Relaxed structures from a DFT study of an O vacancy near the interface of SiO2 on Si0.75Ge0.25(001) strained to Si

They can include metastable forms and reference structures, such as a clean host or a free molecule. Learned potentials proposed many of the starting structures, and made any amorphous part.

A reaction's end (Ge20H8O69Si113), relaxed in r2SCAN:
210
Lattice="10.8886 0 0 0 10.8886 0 0.5327 0.1803 30.2467" pbc="T T T"
O 2.806 8.212 0.149
O 8.317 2.724 0.243
Si 4.404 4.121 0.644
Si 1.651 7.113 0.594
Si 3.927 9.334 0.63
Si 1.281 1.297 0.711
Si 9.142 9.12 0.749
Si 7.244 1.578 0.764
Si 9.435 3.793 0.831
Si 7.448 7.396 0.76
Si 2.808 5.428 1.844
Si 5.574 8.221 1.941
Si 2.821 0.056 1.974
Si 8.317 5.54 1.966
Si 0.092 8.217 1.968
Si 5.68 2.781 2.063
Si 8.286 10.866 2.097
Si 10.924 2.62 2.176
Si 4.207 1.421 3.333
Si 1.491 4.086 3.316
Si 4.195 6.794 3.259
Si 1.462 9.572 3.346
Si 6.993 4.171 3.402
Si 9.692 6.823 3.377
Si 6.843 9.569 3.409
Si 9.602 1.297 3.523
Si 2.866 2.782 4.714
Ge 5.524 5.468 4.747
Si 2.862 8.191 4.656
Si 8.288 8.207 4.712
Ge 5.502 0.041 4.794
Si 8.302 2.776 4.786
Ge 0.132 5.429 4.761
Ge 0.116 10.841 4.843
Ge 1.525 6.856 6.132
Ge 6.933 6.863 6.149
Si 4.144 9.522 6.144
Ge 1.509 1.418 6.155
Ge 6.92 1.432 6.183
Si 4.176 4.104 6.162
Si 9.653 4.082 6.184
Si 9.599 9.5 6.194
Si 8.291 5.453 7.525
Si 5.532 8.218 7.533
Si 10.993 8.176 7.535
Si 2.835 10.897 7.536
Si 11.004 2.749 7.563
Si 5.535 2.783 7.553
Si 2.854 5.474 7.551
Si 8.283 10.908 7.554
Si 4.171 1.41 8.877
Si 9.627 1.396 8.925
Si 1.494 4.096 8.905
Si 6.934 4.11 8.905
Si 9.636 6.817 8.886
Si 4.191 6.861 8.92
Si 1.467 9.539 8.891
Si 6.901 9.561 8.903
Si 8.279 8.185 10.229
Si 2.87 2.769 10.28
Si 8.28 2.77 10.3
Ge 10.976 5.429 10.284
Ge 5.558 5.466 10.298
Si 2.839 8.236 10.29
Ge 5.513 10.943 10.278
Ge 10.988 10.886 10.301
Si 9.581 9.503 11.645
Ge 1.526 1.398 11.689
Ge 6.872 1.449 11.721
Si 4.208 4.096 11.707
Si 9.618 4.093 11.721
Ge 1.499 6.815 11.673
Ge 6.959 6.854 11.712
Si 4.153 9.615 11.702
Si 11.019 2.747 13.04
Si 10.923 8.133 12.999
Si 5.543 8.273 13.002
Si 8.213 10.853 12.994
Si 8.28 5.438 13.137
Si 2.896 5.462 13.074
Si 2.866 0.079 13.172
Si 5.522 2.818 13.191
Si 9.588 1.334 14.253
Si 1.411 9.47 14.295
Si 1.532 4.075 14.398
Si 4.242 6.936 14.371
Si 6.861 9.566 14.438
Si 9.623 6.826 14.478
Si 4.173 1.511 14.64
Si 6.904 4.169 14.592
Si 10.889 10.782 15.55
Si 8.351 2.666 15.734
Si 2.769 8.192 15.7
Ge 11.086 5.454 15.779
Si 8.249 8.222 15.784
Ge 5.619 5.768 15.934
Ge 5.586 10.962 15.942
Si 2.997 3.113 16.022
O 1.065 0.877 16.321
Si 10.085 3.651 16.956
Si 1.96 6.45 17.036
Si 9.475 9.706 17.044
Si 3.957 9.626 17.095
Si 7.367 1.117 17.21
Si 3.968 4.803 17.308
Si 0.785 2.015 17.434
O 2.294 2.622 17.494
Ge 6.946 7.178 17.49
O 8.438 10.838 17.681
H 3.046 10.533 17.85
O 5.168 3.861 18.081
H 9.696 4.006 18.334
O 10.213 8.856 18.254
O 1.256 6.948 18.493
O 6.931 1.951 18.551
Si 5.363 8.576 18.589
O 11.159 1.26 18.774
Si 6.369 3.397 19.028
O 7.586 4.476 19.143
Si 10.762 7.572 19.091
O 3.295 4.926 19.163
O 9.638 6.391 19.158
Si 8.049 6.031 19.35
H 2.501 5.447 19.367
O 5.963 9.857 19.458
O 4.745 7.552 19.736
H 3.353 4.158 19.773
Si 10.896 1.232 20.357
O 5.771 3.205 20.517
O 11.122 8.107 20.581
O 9.314 1.171 20.742
O 7.784 6.351 20.941
Si 5.639 10.417 20.943
O 0.69 10.761 20.932
O 4.665 0.82 20.972
O 0.654 2.582 20.958
O 3.244 3.002 21.149
Si 4.564 7.682 21.343
Si 4.725 2.374 21.404
Si 10.937 9.397 21.535
O 7.024 10.886 21.612
O 1.598 4.947 21.66
O 3.046 7.234 21.698
O 9.342 9.645 21.749
Si 8.598 0.195 21.832
Si 1.781 3.322 21.824
O 4.89 9.222 21.757
O 5.544 6.703 22.165
Si 7.042 6.137 22.37
Si 2.347 6.071 22.575
O 7 4.574 22.823
O 5.196 2.576 22.935
O 0.758 9.134 22.955
O 8.804 0.835 23.296
O 1.644 2.772 23.324
O 3.498 5.242 23.351
O 7.725 6.98 23.577
O 1.358 6.697 23.674
Si 6.225 3.512 23.779
H 2.073 3.214 24.067
Si 0.663 8.076 24.166
O 10.029 7.745 24.504
O 7.241 2.538 24.565
Si 8.11 1.179 24.706
O 5.374 4.345 24.879
Si 3.954 5.107 24.891
Si 8.58 7.227 24.93
O 7.17 10.812 25.156
O 2.775 4.194 25.543
O 1.378 8.675 25.464
O 4.072 6.563 25.561
O 9.317 1.451 25.744
O 8.707 5.82 25.739
O 7.946 8.375 25.892
O 5.426 8.839 25.956
H 2.851 10.622 26.115
Si 6.873 9.564 26.157
O 0.754 2.712 26.378
Si 4.537 7.667 26.657
Si 2.143 9.458 26.655
Si 2.032 3.581 26.849
Si 10.152 2.252 26.866
O 9.348 3.624 27.207
Si 8.96 5.203 27.218
O 3.225 8.393 27.271
O 3.104 2.632 27.592
O 5.269 4.178 27.651
O 6.919 10.193 27.656
O 1.622 4.813 27.799
O 5.394 6.855 27.776
O 1.071 9.965 27.759
O 10.174 6.049 27.91
O 5.37 1.468 27.961
O 10.349 1.209 28.096
O 7.593 5.373 28.055
Si 4.563 2.837 28.256
Si 6.012 5.463 28.338
Si 6.146 0.253 28.72
Si 0.571 5.555 28.778
Si 11.023 10.787 28.793
O 9.914 9.776 29.416
O 1.369 6.758 29.504
O 5.086 10.221 29.531
H 7.698 7.344 29.57
O 7.211 0.957 29.702
O 4.427 3.128 29.843
O 10.904 4.476 29.835
O 5.763 5.377 29.942
H 2.34 2.446 29.993
O 0.986 0.365 30.079

A reaction's end (Ge20H8O69Si113), relaxed in r2SCAN:
210
Lattice="10.8886 0 0 0 10.8886 0 0.5327 0.1803 30.2467" pbc="T T T"
O 2.802 8.221 0.157
O 8.314 2.732 0.25
Si 4.395 4.131 0.639
Si 1.647 7.122 0.599
Si 3.922 9.343 0.637
Si 1.274 1.304 0.714
Si 7.239 1.586 0.766
Si 9.43 3.802 0.836
Si 7.441 7.404 0.762
Si 9.134 9.127 0.751
Si 2.805 5.437 1.848
Si 5.569 8.229 1.947
Si 2.815 0.066 1.978
Si 8.309 5.548 1.967
Si 0.086 8.225 1.969
Si 5.672 2.79 2.059
Si 8.282 10.874 2.1
Si 10.923 2.632 2.18
Si 4.203 1.429 3.333
Si 1.49 4.096 3.321
Si 4.192 6.801 3.263
Si 1.457 9.579 3.346
Si 6.988 4.177 3.4
Si 9.686 6.83 3.377
Si 6.84 9.577 3.414
Si 9.601 1.304 3.525
Si 2.865 2.788 4.717
Ge 5.522 5.473 4.748
Si 2.857 8.2 4.657
Si 8.286 8.212 4.715
Ge 5.497 0.05 4.796
Si 8.298 2.784 4.785
Ge 0.126 5.438 4.762
Ge 0.114 10.847 4.846
Ge 1.518 6.866 6.132
Si 4.14 9.529 6.146
Ge 1.508 1.424 6.157
Ge 6.918 1.44 6.184
Si 4.179 4.108 6.163
Si 9.649 4.089 6.184
Ge 6.931 6.867 6.151
Si 9.599 9.504 6.194
Si 2.851 5.48 7.54
Si 8.29 5.458 7.53
Si 5.53 8.224 7.532
Si 10.991 8.185 7.542
Si 2.834 10.905 7.541
Si 8.283 10.913 7.548
Si 5.536 2.788 7.561
Si 11.001 2.755 7.562
Si 4.174 1.412 8.886
Si 9.624 1.398 8.921
Si 1.5 4.103 8.895
Si 6.937 4.114 8.915
Si 9.634 6.822 8.892
Si 4.182 6.865 8.91
Si 1.465 9.549 8.9
Si 6.904 9.566 8.897
Si 8.274 8.194 10.23
Si 2.867 2.78 10.277
Si 8.286 2.765 10.304
Ge 10.988 5.431 10.276
Ge 5.542 5.472 10.291
Si 2.841 8.239 10.288
Ge 5.522 10.941 10.281
Ge 10.985 10.901 10.308
Si 9.575 9.515 11.647
Ge 1.525 1.419 11.694
Ge 6.876 1.446 11.732
Si 4.205 4.1 11.711
Si 9.648 4.081 11.709
Ge 1.499 6.823 11.673
Ge 6.932 6.867 11.697
Si 4.165 9.606 11.7
Si 10.92 8.144 12.991
Si 5.54 8.276 13.039
Si 8.216 10.856 13.017
Si 2.883 0.088 13.14
Si 11.039 2.76 13.083
Si 8.272 5.427 13.057
Si 2.898 5.473 13.079
Si 5.513 2.814 13.193
Si 9.593 1.333 14.282
Si 1.427 9.501 14.255
Si 1.559 4.116 14.445
Si 9.562 6.821 14.403
Si 4.23 6.925 14.407
Si 6.946 4.163 14.536
Si 6.86 9.579 14.477
Si 4.167 1.492 14.642
Si 10.923 10.78 15.555
Ge 10.958 5.455 15.722
Si 2.765 8.248 15.681
Si 8.327 2.654 15.754
Si 8.249 8.191 15.78
Ge 5.715 5.773 15.879
Ge 5.59 0.099 15.994
Si 3.012 3.078 16.059
O 1.074 0.9 16.332
Si 10.056 3.652 16.956
Si 1.633 6.667 16.963
Si 9.509 9.655 17.019
H 2.676 5.631 17.136
Si 3.957 9.637 17.119
Si 7.416 1.093 17.281
Si 4.525 4.379 17.273
Si 0.764 2.029 17.453
O 2.253 2.683 17.511
Ge 6.962 7.155 17.522
O 8.456 10.766 17.592
O 5.69 3.317 17.742
H 3.044 10.528 17.89
H 9.7 4.057 18.325
O 10.117 8.892 18.338
O 1.168 7.11 18.474
Si 5.362 8.565 18.603
O 11.12 1.245 18.765
O 7.302 1.774 18.775
O 4.106 4.938 18.76
H 3.832 5.847 18.911
Si 6.603 3.206 19.076
O 7.666 4.428 19.23
O 9.626 6.405 19.225
Si 10.696 7.63 19.173
Si 8.05 6.004 19.402
O 5.989 9.826 19.466
O 4.685 7.566 19.743
Si 10.889 1.259 20.36
O 5.75 3.155 20.427
O 11.095 8.142 20.652
O 9.318 1.195 20.775
O 4.664 0.809 20.925
O 0.64 2.631 20.889
Si 5.648 10.422 20.941
O 7.745 6.377 20.966
O 0.693 10.796 20.953
O 3.222 2.962 21.214
Si 4.699 2.37 21.362
Si 4.532 7.702 21.363
O 1.578 4.989 21.619
Si 10.94 9.448 21.593
O 7.025 10.895 21.618
O 3.013 7.29 21.721
Si 1.761 3.366 21.778
O 4.9 9.231 21.762
O 9.347 9.686 21.812
Si 8.591 0.229 21.861
O 5.504 6.704 22.17
Si 7 6.146 22.392
Si 2.308 6.092 22.55
O 6.981 4.58 22.822
O 5.241 2.551 22.88
O 0.773 9.188 23.007
O 8.773 0.887 23.317
O 1.502 2.852 23.285
O 3.457 5.268 23.337
O 7.665 6.989 23.607
O 1.316 6.711 23.658
Si 6.203 3.506 23.766
H 1.957 3.26 24.029
Si 0.637 8.083 24.175
O 9.986 7.771 24.463
O 7.21 2.563 24.603
Si 8.081 1.206 24.731
O 5.323 4.333 24.849
Si 3.918 5.119 24.869
Si 8.556 7.243 24.934
O 7.15 10.826 25.168
O 2.739 4.22 25.538
O 1.322 8.629 25.515
O 4.065 6.569 25.554
O 8.71 5.84 25.746
O 9.288 1.462 25.775
O 7.936 8.388 25.908
O 5.415 8.847 25.958
H 2.811 10.599 26.076
Si 6.858 9.575 26.164
O 0.741 2.716 26.386
Si 4.525 7.67 26.652
Si 2.119 9.445 26.66
Si 2.019 3.593 26.843
Si 10.14 2.264 26.881
O 9.345 3.642 27.224
Si 8.957 5.221 27.224
O 3.216 8.396 27.274
O 3.101 2.647 27.578
O 5.274 4.183 27.648
O 6.906 10.198 27.666
O 1.613 4.816 27.808
O 5.382 6.862 27.774
O 1.076 9.981 27.779
O 10.169 6.066 27.923
O 5.36 1.476 27.968
O 10.345 1.224 28.113
O 7.589 5.394 28.06
Si 4.555 2.849 28.249
Si 6.007 5.473 28.334
Si 6.137 0.263 28.725
Si 0.566 5.565 28.784
Si 11.015 10.797 28.804
O 9.904 9.782 29.419
O 1.369 6.766 29.509
O 5.079 10.235 29.542
H 7.689 7.354 29.574
O 7.206 0.967 29.705
O 4.41 3.145 29.837
O 10.901 4.489 29.847
O 5.755 5.388 29.94
H 2.33 2.44 29.982
O 0.963 0.367 30.105

A reaction's end (Ge20H8O69Si113), relaxed in r2SCAN:
210
Lattice="10.8886 0 0 0 10.8886 0 0.5327 0.1803 30.2467" pbc="T T T"
O 2.818 8.213 0.136
O 8.331 2.722 0.24
Si 4.424 4.119 0.644
Si 1.661 7.117 0.584
Si 3.941 9.334 0.613
Si 1.293 1.307 0.711
Si 9.157 9.118 0.743
Si 7.26 1.576 0.762
Si 9.444 3.795 0.826
Si 7.464 7.395 0.752
Si 2.82 5.427 1.83
Si 5.587 8.221 1.928
Si 2.836 0.056 1.961
Si 8.329 5.541 1.961
Si 0.107 8.218 1.963
Si 5.698 2.779 2.061
Si 8.304 10.864 2.091
Si 0.05 2.629 2.172
Si 4.21 6.792 3.244
Si 4.221 1.418 3.322
Si 1.507 4.09 3.308
Si 1.479 9.572 3.337
Si 7.011 4.169 3.397
Si 9.708 6.822 3.37
Si 6.857 9.567 3.397
Si 9.62 1.296 3.514
Si 2.878 8.188 4.644
Si 2.881 2.779 4.701
Ge 5.537 5.467 4.735
Si 8.301 8.205 4.701
Ge 5.515 0.037 4.782
Si 8.319 2.773 4.777
Ge 0.148 5.428 4.753
Ge 0.132 10.84 4.834
Ge 1.525 1.416 6.143
Si 4.192 4.101 6.148
Ge 1.543 6.852 6.122
Ge 6.948 6.86 6.136
Si 4.16 9.517 6.131
Ge 6.935 1.428 6.169
Si 9.67 4.078 6.173
Si 9.613 9.497 6.182
Si 5.549 2.778 7.537
Si 8.307 5.449 7.51
Si 2.872 5.467 7.539
Si 5.548 8.214 7.521
Si 11.007 8.171 7.519
Si 2.849 10.891 7.52
Si 8.295 10.906 7.541
Si 0.133 2.745 7.552
Si 4.187 1.402 8.859
Si 9.642 1.391 8.91
Si 1.514 4.09 8.893
Si 6.949 4.105 8.886
Si 9.654 6.811 8.87
Si 4.209 6.855 8.907
Si 1.479 9.533 8.874
Si 6.916 9.555 8.89
Si 8.299 8.18 10.21
Si 2.883 2.752 10.264
Si 8.3 2.772 10.279
Ge 10.999 5.427 10.268
Ge 5.578 5.459 10.283
Si 2.849 8.226 10.27
Ge 5.522 10.935 10.263
Ge 10.997 10.874 10.284
Si 9.598 9.49 11.637
Ge 1.533 1.379 11.672
Ge 6.896 1.44 11.689
Si 4.22 4.087 11.679
Si 9.643 4.091 11.702
Ge 1.51 6.818 11.668
Ge 6.985 6.849 11.69
Si 4.154 9.604 11.681
Si 11.027 2.729 13.02
Si 2.906 5.447 13.05
Si 10.94 8.133 13.011
Si 5.555 8.263 12.966
Si 8.227 10.846 12.972
Si 5.544 2.808 13.146
Si 8.334 5.459 13.118
Si 2.848 10.93 13.159
Si 9.608 1.307 14.241
Si 4.263 6.919 14.332
Si 1.533 4.063 14.372
Si 1.411 9.442 14.351
Si 6.868 9.554 14.4
Si 6.964 4.152 14.516
Si 9.661 6.833 14.518
Si 4.189 1.475 14.559
Si 10.872 10.774 15.605
Si 8.382 2.67 15.692
Si 2.789 8.112 15.712
Ge 11.12 5.417 15.814
Ge 5.731 5.774 15.832
Si 8.255 8.261 15.789
Si 3.027 3.06 15.927
Ge 5.564 10.932 15.879
O 1.038 0.877 16.367
Si 10.083 3.633 16.982
Si 7.255 1.205 17.127
Si 4.012 4.844 17.065
Si 1.96 6.409 17.14
Si 3.938 9.617 17.062
Si 9.377 9.797 17.101
O 2.377 2.585 17.412
Si 0.835 2.044 17.471
Ge 6.921 7.216 17.465
O 8.332 10.957 17.687
H 3.006 10.534 17.774
O 6.6 2.136 18.311
H 9.588 3.982 18.324
O 4.799 4.188 18.387
O 1.177 7.171 18.394
O 10.032 8.957 18.365
Si 5.312 8.575 18.583
O 0.388 1.336 18.856
Si 6.142 3.523 19.025
O 1.521 4.503 19.031
O 7.419 4.539 19.079
O 9.598 6.401 19.095
Si 10.675 7.637 19.078
H 2.289 3.934 19.166
Si 8.002 6.056 19.317
O 5.924 9.836 19.465
O 4.692 7.526 19.706
H 1.365 4.929 19.886
Si 10.9 1.202 20.41
O 5.726 3.16 20.534
O 11.056 8.065 20.597
O 9.294 1.088 20.692
O 7.794 6.341 20.924
O 0.677 10.703 20.935
O 4.652 0.784 21.016
Si 5.61 10.377 20.963
O 0.577 2.498 21.175
O 3.185 2.911 21.26
Si 4.529 7.632 21.321
Si 4.684 2.344 21.445
Si 10.92 9.353 21.562
O 7.012 10.816 21.619
O 3.023 7.157 21.691
Si 8.583 0.158 21.828
O 1.54 4.873 21.805
O 4.852 9.169 21.75
O 9.335 9.612 21.816
Si 1.758 3.241 21.967
O 5.538 6.662 22.118
Si 7.041 6.119 22.349
Si 2.354 6.021 22.627
O 7.013 4.558 22.805
O 5.22 2.552 22.959
O 0.781 9.084 22.959
O 8.794 0.862 23.261
O 3.535 5.212 23.372
O 1.658 2.725 23.482
O 7.704 6.969 23.564
Si 6.25 3.502 23.78
O 1.417 6.681 23.753
H 2.125 3.185 24.189
Si 0.673 8.049 24.189
O 10.031 7.695 24.473
O 7.273 2.547 24.581
Si 8.138 1.186 24.694
O 5.419 4.345 24.891
Si 3.997 5.099 24.91
Si 8.575 7.209 24.91
O 7.206 10.813 25.151
O 1.333 8.681 25.5
O 2.823 4.197 25.585
O 4.115 6.566 25.558
O 9.365 1.446 25.714
O 8.692 5.805 25.727
O 7.965 8.37 25.873
O 5.449 8.849 25.961
Si 6.902 9.566 26.149
H 2.858 10.611 26.092
O 0.779 2.725 26.403
Si 4.562 7.672 26.656
Si 2.151 9.458 26.658
Si 10.172 2.249 26.855
Si 2.062 3.583 26.876
O 9.348 3.611 27.192
Si 8.966 5.191 27.202
O 3.239 8.389 27.258
O 3.124 2.619 27.614
O 5.281 4.181 27.655
O 6.954 10.192 27.65
O 1.658 4.816 27.826
O 5.414 6.861 27.781
O 1.113 9.981 27.785
O 10.194 6.035 27.878
O 5.402 1.468 27.953
O 10.353 1.203 28.085
O 7.611 5.369 28.058
Si 4.589 2.832 28.259
Si 6.03 5.465 28.339
Si 6.172 0.248 28.711
Si 0.58 5.56 28.772
Si 11.035 10.793 28.796
O 9.931 9.771 29.41
O 1.361 6.773 29.5
O 5.104 10.216 29.514
H 7.72 7.341 29.561
O 7.229 0.949 29.703
O 4.461 3.116 29.849
O 10.905 4.485 29.83
O 5.781 5.378 29.943
H 2.358 2.449 29.989
O 0.973 0.385 30.093

A reaction's end (Ge20H8O69Si113), relaxed in r2SCAN:
210
Lattice="10.8886 0 0 0 10.8886 0 0.5327 0.1803 30.2467" pbc="T T T"
O 8.348 2.697 0.248
O 2.836 8.185 0.152
Si 4.43 4.104 0.64
Si 1.68 7.09 0.598
Si 3.957 9.308 0.628
Si 1.304 1.27 0.712
Si 9.166 9.093 0.746
Si 7.271 1.554 0.764
Si 9.464 3.766 0.837
Si 7.477 7.366 0.756
Si 2.836 5.403 1.845
Si 5.603 8.191 1.939
Si 2.847 0.027 1.97
Si 8.344 5.513 1.964
Si 0.118 8.192 1.967
Si 5.705 2.757 2.056
Si 8.312 10.838 2.095
Si 0.067 2.594 2.18
Si 4.235 1.391 3.324
Si 1.523 4.058 3.317
Si 4.226 6.763 3.258
Si 1.491 9.541 3.345
Si 7.024 4.139 3.396
Si 9.721 6.794 3.374
Si 6.872 9.538 3.406
Si 9.633 1.264 3.521
Si 2.896 2.747 4.709
Ge 5.557 5.434 4.741
Si 2.891 8.158 4.653
Si 8.317 8.174 4.708
Si 8.331 2.744 4.78
Ge 0.16 5.397 4.757
Ge 0.144 10.807 4.843
Ge 5.526 10.897 4.787
Ge 1.554 6.819 6.129
Ge 6.965 6.827 6.144
Si 4.173 9.487 6.139
Ge 1.539 1.383 6.15
Ge 6.947 1.398 6.173
Si 9.682 4.047 6.178
Si 4.215 4.063 6.152
Si 9.627 9.463 6.191
Si 2.892 5.429 7.533
Si 8.323 5.417 7.52
Si 0.132 8.137 7.532
Si 5.563 8.181 7.527
Si 2.861 10.858 7.531
Si 8.306 10.875 7.542
Si 0.145 2.712 7.557
Si 5.565 2.74 7.552
Si 4.203 1.36 8.876
Si 9.651 1.356 8.913
Si 1.542 4.051 8.888
Si 6.968 4.07 8.898
Si 4.219 6.816 8.903
Si 9.671 6.773 8.886
Si 1.491 9.502 8.888
Si 6.933 9.524 8.894
Si 8.315 8.156 10.218
Si 2.892 2.709 10.275
Si 8.319 2.734 10.292
Ge 5.585 5.425 10.283
Ge 11.041 5.388 10.264
Si 2.864 8.184 10.272
Ge 11.001 10.844 10.295
Ge 5.536 10.887 10.279
Ge 1.534 1.342 11.691
Ge 6.908 1.399 11.7
Si 9.701 4.043 11.69
Si 4.228 4.051 11.681
Ge 1.525 6.791 11.683
Ge 6.981 6.832 11.68
Si 4.167 9.543 11.693
Si 9.612 9.459 11.659
Si 8.39 5.45 13.031
Si 10.958 8.103 13.037
Si 5.558 8.214 13.011
Si 8.235 10.809 12.995
Si 11.05 2.688 13.074
Si 5.539 2.762 13.145
Si 2.926 5.417 13.058
Si 2.831 10.849 13.15
Si 9.631 1.233 14.288
Si 1.571 4.06 14.408
Si 7.059 4.124 14.384
Si 4.287 6.837 14.387
Si 1.432 9.373 14.418
Si 6.882 9.517 14.434
Si 4.156 1.383 14.523
Si 9.649 6.802 14.506
Si 8.38 2.67 15.647
Ge 5.922 5.716 15.734
Si 10.899 10.711 15.701
Ge 11.093 5.398 15.815
Si 2.837 8.049 15.788
Si 8.288 8.246 15.831
Si 3.03 2.94 15.916
Ge 5.536 10.904 15.872
O 1.077 0.905 16.331
Si 4.393 4.511 16.899
Si 10.052 3.624 16.975
Si 7.184 1.27 17.066
H 3.375 5.569 17.132
Si 3.949 9.599 17.109
Si 9.295 9.847 17.204
Si 1.516 6.743 17.273
O 2.31 2.69 17.433
Si 0.807 2.041 17.457
Ge 6.923 7.175 17.482
O 8.265 0.17 17.575
H 2.993 10.518 17.787
O 0.499 7.894 17.851
H 9.603 4.013 18.324
O 6.68 2.096 18.378
O 4.971 4.104 18.381
Si 5.334 8.56 18.623
O 1.891 6.098 18.74
O 9.458 9.185 18.712
O 0.337 1.253 18.79
H 2.442 5.319 18.834
Si 6.27 3.474 19.108
Si 10.38 7.904 19.114
O 7.532 4.5 19.163
O 9.548 6.501 19.193
Si 7.98 6.059 19.383
O 5.96 9.838 19.465
O 4.763 7.523 19.775
Si 10.92 1.268 20.374
O 11.096 8.223 20.531
O 5.809 3.156 20.606
O 9.329 1.174 20.72
O 0.637 2.643 20.932
O 4.681 0.801 21.001
O 7.726 6.355 20.974
Si 5.658 10.407 20.957
O 0.729 10.829 21.002
O 3.236 2.947 21.252
Si 4.564 7.677 21.384
Si 4.711 2.351 21.468
Si 10.976 9.455 21.58
O 7.057 10.867 21.594
O 1.604 4.966 21.662
O 3.043 7.269 21.745
Si 8.616 0.233 21.845
Si 1.772 3.348 21.828
O 4.923 9.211 21.78
O 9.395 9.703 21.866
O 5.522 6.692 22.226
Si 7.018 6.125 22.418
Si 2.348 6.07 22.577
O 6.996 4.562 22.865
O 5.218 2.534 22.997
O 0.836 9.115 22.959
O 8.769 0.945 23.281
O 1.523 2.818 23.329
O 3.5 5.238 23.355
O 7.723 6.972 23.606
O 1.364 6.675 23.701
Si 6.222 3.502 23.828
H 1.986 3.222 24.071
Si 0.689 8.064 24.173
O 10.037 7.769 24.479
Si 8.111 1.201 24.725
O 7.232 2.558 24.662
O 5.366 4.358 24.906
Si 3.944 5.112 24.894
Si 8.607 7.228 24.937
O 7.2 10.8 25.147
O 1.382 8.656 25.488
O 2.773 4.194 25.551
O 4.061 6.568 25.568
O 8.76 5.822 25.744
O 9.335 1.434 25.756
O 7.976 8.368 25.91
O 5.454 8.826 25.953
H 2.855 10.619 26.1
Si 6.898 9.556 26.152
O 0.772 2.69 26.393
Si 4.553 7.664 26.657
Si 2.16 9.454 26.657
Si 10.168 2.238 26.876
Si 2.049 3.566 26.852
O 9.37 3.615 27.216
Si 8.985 5.195 27.221
O 3.254 8.407 27.281
O 3.125 2.617 27.59
O 5.292 4.161 27.656
O 6.942 10.186 27.651
O 1.642 4.792 27.813
O 5.405 6.842 27.775
O 1.098 9.966 27.77
O 10.192 6.034 27.935
O 5.388 1.452 27.969
O 7.61 5.369 28.044
O 10.36 1.198 28.111
Si 4.582 2.822 28.255
Si 6.03 5.452 28.332
Si 6.169 0.237 28.72
Si 0.594 5.535 28.789
Si 11.036 10.773 28.799
O 9.932 9.751 29.414
O 1.395 6.739 29.512
O 5.117 10.199 29.534
H 7.731 7.313 29.567
O 7.237 0.937 29.702
O 4.442 3.114 29.844
O 10.938 4.453 29.85
O 5.787 5.363 29.94
H 2.364 2.407 29.983
O 0.985 0.341 30.1
